Relaxed structures from a DFT study of Ge on Si's site at the extrinsic stacking fault on (111) in Si (Fd-3m)

They can include metastable forms, forms that only their symmetry keeps from distorting, and reference structures, such as a clean host or a free molecule. Many lattices were held, and may come from another functional. Learned potentials proposed many of the starting structures, and made any amorphous part.

A periodic cell with the fault and a point defect at one site (1 Ge and 239 Si atoms), relaxed in r2SCAN:
240
Lattice="11.54 -6.6626 0 0 13.3252 0 0 0 31.4439" pbc="T T T"
Si 9.612 -3.329 2.338
Si 0.001 0 2.338
Si 3.847 -0.033 2.328
Si 7.693 0 2.338
Si 11.536 0.004 2.338
Si 1.895 3.348 2.328
Si 5.799 3.349 2.328
Si 9.621 3.333 2.338
Si 3.847 6.663 2.338
Si 7.697 6.666 2.338
Si 1.922 9.988 2.338
Si 5.772 9.988 2.338
Si 7.694 -4.442 3.124
Si 11.532 -4.441 3.123
Si 5.774 -1.118 3.123
Si 9.616 -1.11 3.124
Ge 3.847 2.222 3.125
Si 7.702 2.222 3.123
Si 1.919 5.56 3.123
Si 5.775 5.56 3.124
Si 9.618 5.553 3.124
Si 0 8.884 3.124
Si 3.847 8.883 3.124
Si 1.92 12.207 3.123
Si 7.693 -4.442 5.48
Si 1.925 -1.111 5.48
Si 5.77 -1.111 5.479
Si 9.617 -1.11 5.48
Si 0 2.222 5.48
Si 3.847 2.22 5.516
Si 7.694 2.222 5.48
Si 1.923 5.552 5.48
Si 5.77 5.552 5.48
Si 9.617 5.552 5.48
Si 0 8.884 5.48
Si 3.847 8.883 5.479
Si 9.617 -5.552 6.265
Si 3.847 -2.221 6.265
Si 7.694 -2.22 6.264
Si 1.919 1.108 6.272
Si 5.775 1.108 6.272
Si 9.617 1.111 6.265
Si 0 4.442 6.265
Si 3.846 4.446 6.272
Si 7.693 4.442 6.265
Si 1.924 7.773 6.265
Si 5.77 7.773 6.265
Si 0.001 11.105 6.265
Si 9.617 -5.553 8.62
Si 3.847 -2.221 8.621
Si 7.694 -2.221 8.62
Si 1.921 1.109 8.626
Si 5.774 1.108 8.626
Si 9.617 1.11 8.621
Si 0 4.442 8.621
Si 3.847 4.445 8.626
Si 7.693 4.442 8.621
Si 1.924 7.774 8.621
Si 5.77 7.773 8.621
Si 0 11.104 8.621
Si 5.771 -3.331 9.405
Si 9.618 -3.332 9.405
Si 3.847 0 9.406
Si 7.696 -0.002 9.408
Si 1.924 3.331 9.405
Si 5.77 3.331 9.406
Si 9.617 3.331 9.405
Si 0.001 6.663 9.405
Si 3.847 6.665 9.408
Si 7.694 6.663 9.405
Si 11.538 6.661 9.408
Si 1.924 9.995 9.405
Si 5.771 -3.332 11.759
Si 9.617 -3.332 11.758
Si 3.847 -0.001 11.759
Si 7.695 -0.001 11.761
Si 1.923 3.332 11.759
Si 5.77 3.331 11.759
Si 9.617 3.331 11.758
Si 0 6.662 11.758
Si 3.847 6.664 11.761
Si 7.693 6.662 11.759
Si 11.539 6.661 11.76
Si 1.923 9.994 11.758
Si 7.694 -4.442 12.547
Si 1.923 -1.111 12.547
Si 5.771 -1.111 12.547
Si 9.618 -1.111 12.548
Si 0 2.22 12.547
Si 3.847 2.221 12.546
Si 7.694 2.22 12.547
Si 1.924 5.553 12.547
Si 5.77 5.552 12.547
Si 9.616 5.551 12.548
Si 0 8.883 12.547
Si 3.847 8.885 12.548
Si 7.694 -4.442 14.921
Si 1.923 -1.111 14.92
Si 5.771 -1.111 14.921
Si 9.618 -1.111 14.921
Si 0 2.221 14.92
Si 3.847 2.221 14.92
Si 7.694 2.221 14.921
Si 1.924 5.552 14.921
Si 5.77 5.552 14.921
Si 9.616 5.552 14.921
Si 0 8.883 14.921
Si 3.847 8.884 14.922
Si 5.771 -3.331 15.709
Si 9.617 -3.332 15.708
Si 0 0 15.708
Si 3.847 0 15.708
Si 7.694 0 15.708
Si 1.923 3.331 15.707
Si 5.77 3.331 15.708
Si 9.617 3.331 15.708
Si 0.001 6.663 15.708
Si 3.847 6.663 15.708
Si 7.693 6.662 15.708
Si 1.923 9.994 15.708
Si 5.771 -3.331 18.06
Si 9.617 -3.331 18.059
Si 0 0 18.059
Si 3.847 0 18.059
Si 7.694 0 18.059
Si 1.924 3.331 18.059
Si 5.77 3.331 18.059
Si 9.617 3.331 18.059
Si 0.001 6.663 18.06
Si 3.847 6.663 18.059
Si 7.694 6.663 18.06
Si 1.924 9.994 18.06
Si 9.617 -5.552 18.847
Si 3.847 -2.221 18.847
Si 7.694 -2.221 18.847
Si 1.924 1.11 18.846
Si 5.77 1.11 18.846
Si 9.617 1.11 18.847
Si 0 4.442 18.846
Si 3.847 4.442 18.846
Si 7.693 4.441 18.847
Si 1.924 7.773 18.847
Si 5.77 7.773 18.847
Si 0 11.104 18.847
Si 9.617 -5.552 21.22
Si 3.847 -2.221 21.221
Si 7.693 -2.221 21.221
Si 1.924 1.111 21.22
Si 5.77 1.111 21.22
Si 9.617 1.11 21.22
Si 0 4.442 21.22
Si 3.847 4.442 21.22
Si 7.693 4.442 21.22
Si 1.923 7.773 21.221
Si 5.77 7.773 21.221
Si 0 11.104 21.22
Si 5.77 -3.331 22.009
Si 9.617 -3.331 22.008
Si 0.001 0 22.008
Si 3.847 0 22.008
Si 7.693 0 22.008
Si 1.924 3.331 22.008
Si 5.77 3.331 22.008
Si 9.617 3.331 22.008
Si 0 6.663 22.009
Si 3.847 6.662 22.008
Si 7.694 6.663 22.008
Si 1.924 9.994 22.009
Si 5.77 -3.331 24.362
Si 9.617 -3.331 24.362
Si 0 0 24.361
Si 3.847 0 24.362
Si 7.693 0 24.361
Si 1.923 3.331 24.361
Si 5.77 3.331 24.362
Si 9.617 3.331 24.362
Si 0 6.663 24.362
Si 3.846 6.662 24.361
Si 7.693 6.663 24.362
Si 1.923 9.994 24.362
Si 7.693 -4.442 25.146
Si 1.923 -1.11 25.146
Si 5.77 -1.11 25.146
Si 9.616 -1.11 25.145
Si 0 2.221 25.146
Si 3.847 2.221 25.146
Si 7.693 2.221 25.146
Si 1.923 5.552 25.146
Si 5.77 5.552 25.146
Si 9.618 5.553 25.145
Si 0 8.884 25.146
Si 3.847 8.883 25.145
Si 7.693 -4.442 27.501
Si 1.924 -1.11 27.501
Si 5.77 -1.11 27.501
Si 9.615 -1.109 27.499
Si 0 2.221 27.501
Si 3.846 2.221 27.502
Si 7.693 2.221 27.501
Si 1.923 5.552 27.501
Si 5.77 5.552 27.501
Si 9.618 5.553 27.499
Si 0 8.884 27.501
Si 3.847 8.882 27.5
Si 9.617 -5.552 28.286
Si 7.693 -2.221 28.286
Si 11.538 -2.22 28.283
Si 1.924 1.11 28.288
Si 5.77 1.111 28.287
Si 9.617 1.111 28.286
Si 3.847 4.441 28.287
Si 7.695 4.443 28.283
Si 1.923 7.773 28.286
Si 5.77 7.773 28.286
Si 0.001 11.105 28.286
Si 3.847 11.102 28.283
Si 9.617 -5.551 30.641
Si 7.693 -2.221 30.641
Si 11.537 -2.219 30.637
Si 1.923 1.11 30.643
Si 5.771 1.11 30.642
Si 9.617 1.112 30.641
Si 3.847 4.442 30.643
Si 7.696 4.444 30.637
Si 1.923 7.773 30.641
Si 5.77 7.772 30.641
Si 0.001 11.105 30.641
Si 3.847 11.101 30.637
Si 5.77 -3.332 31.426
Si 9.616 -3.331 31.427
Si -0.001 0 31.427
Si 3.847 -0.005 31.422
Si 7.695 0 31.427
Si 1.918 3.334 31.421
Si 5.775 3.334 31.421
Si 9.618 3.332 31.426
Si 0 6.663 31.426
Si 3.846 6.663 31.426
Si 7.694 6.663 31.426
Si 1.924 9.994 31.426

A periodic cell with the fault and a point defect at one site (1 Ge and 239 Si atoms), relaxed in r2SCAN:
240
Lattice="11.54 -6.6626 0 0 13.3252 0 0 0 31.4439" pbc="T T T"
Si 5.77 -3.331 2.339
Si 9.616 -3.332 2.34
Si 3.847 0 2.34
Si 7.694 0 2.34
Si 1.924 3.331 2.341
Si 5.771 3.332 2.339
Si 9.617 3.331 2.34
Si 0 6.662 2.339
Si 3.847 6.662 2.34
Si 7.693 6.663 2.339
Si 1.923 9.993 2.34
Si 0 -0.001 2.375
Si 7.693 -4.442 3.125
Si 1.928 -1.113 3.132
Si 5.771 -1.111 3.125
Si 9.617 -1.11 3.125
Si 0 2.225 3.132
Si 3.848 2.221 3.125
Si 7.694 2.222 3.125
Si 1.923 5.552 3.125
Si 5.771 5.552 3.125
Si 9.612 5.55 3.133
Si 0 8.883 3.125
Si 3.847 8.884 3.125
Si 7.693 -4.442 5.481
Si 1.927 -1.112 5.486
Si 5.77 -1.111 5.481
Si 9.617 -1.11 5.481
Si 0.001 2.224 5.486
Si 3.847 2.221 5.481
Si 7.693 2.221 5.481
Si 1.924 5.553 5.481
Si 5.77 5.552 5.481
Si 9.614 5.55 5.487
Si 0 8.884 5.481
Si 3.847 8.883 5.481
Si 9.617 -5.552 6.266
Si 3.849 -2.222 6.269
Si 7.694 -2.221 6.266
Si 1.924 1.111 6.266
Si 5.77 1.11 6.266
Si 9.617 1.111 6.266
Si 0 4.444 6.269
Si 3.847 4.441 6.266
Si 7.691 4.441 6.269
Si 1.924 7.773 6.266
Si 5.77 7.772 6.265
Si 0.001 11.104 6.267
Si 9.617 -5.552 8.621
Si 3.848 -2.222 8.623
Si 7.693 -2.221 8.621
Si 1.924 1.111 8.622
Si 5.77 1.11 8.621
Si 9.617 1.11 8.621
Si 0 4.443 8.623
Si 3.847 4.442 8.621
Si 7.692 4.441 8.623
Si 1.924 7.773 8.621
Si 5.77 7.773 8.621
Si 0 11.104 8.622
Si 5.771 -3.332 9.406
Si 9.617 -3.331 9.405
Si 0 0 9.405
Si 3.847 0 9.406
Si 7.694 0 9.405
Si 1.924 3.332 9.405
Si 5.769 3.331 9.406
Si 9.617 3.331 9.406
Si 0 6.664 9.406
Si 3.847 6.663 9.405
Si 7.693 6.662 9.405
Si 1.924 9.994 9.406
Si 5.77 -3.332 11.759
Si 9.616 -3.331 11.758
Si 0 0 11.758
Si 3.847 0 11.759
Si 7.693 0 11.759
Si 1.923 3.331 11.759
Si 5.769 3.331 11.759
Si 9.616 3.331 11.759
Si 0 6.663 11.759
Si 3.847 6.663 11.759
Si 7.693 6.662 11.759
Si 1.923 9.994 11.759
Si 7.694 -4.442 12.547
Si 1.923 -1.11 12.547
Si 5.77 -1.111 12.547
Si 9.617 -1.11 12.546
Si 0 2.221 12.546
Si 3.846 2.221 12.547
Si 7.693 2.221 12.547
Si 1.923 5.552 12.547
Si 5.77 5.552 12.547
Si 9.617 5.552 12.546
Si 0 8.884 12.547
Si 3.847 8.883 12.547
Si 7.693 -4.442 14.92
Si 1.923 -1.11 14.92
Si 5.77 -1.11 14.921
Si 9.617 -1.11 14.92
Si 0 2.221 14.92
Si 3.847 2.221 14.921
Si 7.693 2.221 14.921
Si 1.923 5.552 14.92
Si 5.77 5.552 14.921
Si 9.617 5.552 14.92
Si 0 8.884 14.921
Si 3.847 8.884 14.921
Si 5.77 -3.331 15.708
Si 9.617 -3.331 15.707
Si 0 0 15.707
Si 3.847 0 15.708
Si 7.693 0 15.708
Si 1.923 3.331 15.708
Si 5.77 3.331 15.708
Si 9.616 3.332 15.707
Si 0 6.663 15.708
Si 3.846 6.663 15.708
Si 7.693 6.663 15.707
Si 1.923 9.994 15.708
Si 5.77 -3.331 18.059
Si 9.617 -3.331 18.058
Si 0 0.001 18.058
Si 3.847 0.001 18.059
Si 7.694 0.001 18.059
Si 1.924 3.332 18.059
Si 5.77 3.332 18.059
Si 9.617 3.332 18.059
Si 0 6.663 18.059
Si 3.847 6.663 18.059
Si 7.693 6.663 18.059
Si 1.924 9.994 18.059
Si 9.617 -5.552 18.846
Si 3.847 -2.221 18.846
Si 7.694 -2.22 18.846
Si 1.923 1.111 18.846
Si 5.77 1.111 18.846
Si 9.617 1.111 18.846
Si 0 4.442 18.845
Si 3.847 4.442 18.846
Si 7.694 4.442 18.846
Si 1.923 7.773 18.846
Si 5.77 7.773 18.847
Si 0 11.105 18.846
Si 9.617 -5.552 21.219
Si 3.847 -2.22 21.219
Si 7.693 -2.22 21.22
Si 1.923 1.111 21.22
Si 5.77 1.111 21.22
Si 9.617 1.111 21.22
Si 0 4.442 21.219
Si 3.847 4.442 21.22
Si 7.694 4.442 21.219
Si 1.924 7.773 21.22
Si 5.77 7.774 21.22
Si 0 11.105 21.22
Si 5.77 -3.33 22.007
Si 9.617 -3.331 22.008
Si 0 0.001 22.008
Si 3.847 0.001 22.008
Si 7.694 0.001 22.008
Si 1.924 3.332 22.008
Si 5.771 3.332 22.007
Si 9.617 3.332 22.008
Si 0.001 6.662 22.007
Si 3.847 6.663 22.008
Si 7.694 6.663 22.008
Si 1.924 9.995 22.007
Si 5.769 -3.33 24.36
Si 9.617 -3.331 24.361
Si 0 0 24.362
Si 3.847 0 24.361
Si 7.694 0 24.361
Si 1.924 3.331 24.361
Si 5.772 3.332 24.36
Si 9.617 3.331 24.361
Si 0 6.661 24.359
Si 3.847 6.663 24.362
Si 7.693 6.663 24.361
Si 1.924 9.994 24.361
Si 7.692 -4.44 25.142
Si 1.923 -1.11 25.145
Si 5.77 -1.11 25.145
Si 9.617 -1.11 25.145
Si 0 2.221 25.146
Si 3.849 2.222 25.142
Si 7.694 2.221 25.145
Si 1.924 5.552 25.145
Si 5.771 5.552 25.146
Si 9.617 5.552 25.146
Si 0 8.882 25.142
Si 3.847 8.884 25.145
Si 7.69 -4.44 27.496
Si 1.924 -1.111 27.5
Si 5.77 -1.11 27.501
Si 9.616 -1.111 27.5
Si 0.001 2.221 27.502
Si 3.85 2.222 27.496
Si 7.694 2.221 27.501
Si 1.924 5.551 27.501
Si 5.77 5.552 27.501
Si 9.617 5.552 27.502
Si 0 8.88 27.496
Si 3.846 8.883 27.501
Si 9.612 -5.549 28.28
Si 3.847 -2.221 28.286
Si 7.693 -2.221 28.286
Si 1.929 1.112 28.28
Si 5.771 1.111 28.286
Si 9.617 1.11 28.285
Si 0 4.442 28.286
Si 3.848 4.442 28.286
Si 7.693 4.442 28.286
Si 1.923 7.772 28.286
Si 5.769 7.773 28.285
Si 0.001 11.099 28.28
Si 9.588 -5.536 30.631
Si 3.846 -2.221 30.642
Si 7.689 -2.217 30.642
Si 1.952 1.127 30.631
Si 5.775 1.112 30.642
Si 9.616 1.105 30.641
Si 0 4.441 30.641
Si 3.85 4.444 30.642
Si 7.694 4.442 30.642
Si 1.925 7.768 30.641
Si 5.765 7.774 30.641
Si 0 11.071 30.631
Si 5.769 -3.331 31.428
Si 9.612 -3.324 31.428
Ge 0 0 31.428
Si 3.854 0.001 31.428
Si 7.694 0 31.428
Si 1.928 3.338 31.429
Si 5.772 3.332 31.428
Si 9.614 3.323 31.428
Si 0 6.661 31.428
Si 3.847 6.662 31.428
Si 7.685 6.663 31.427
Si 1.927 9.986 31.427
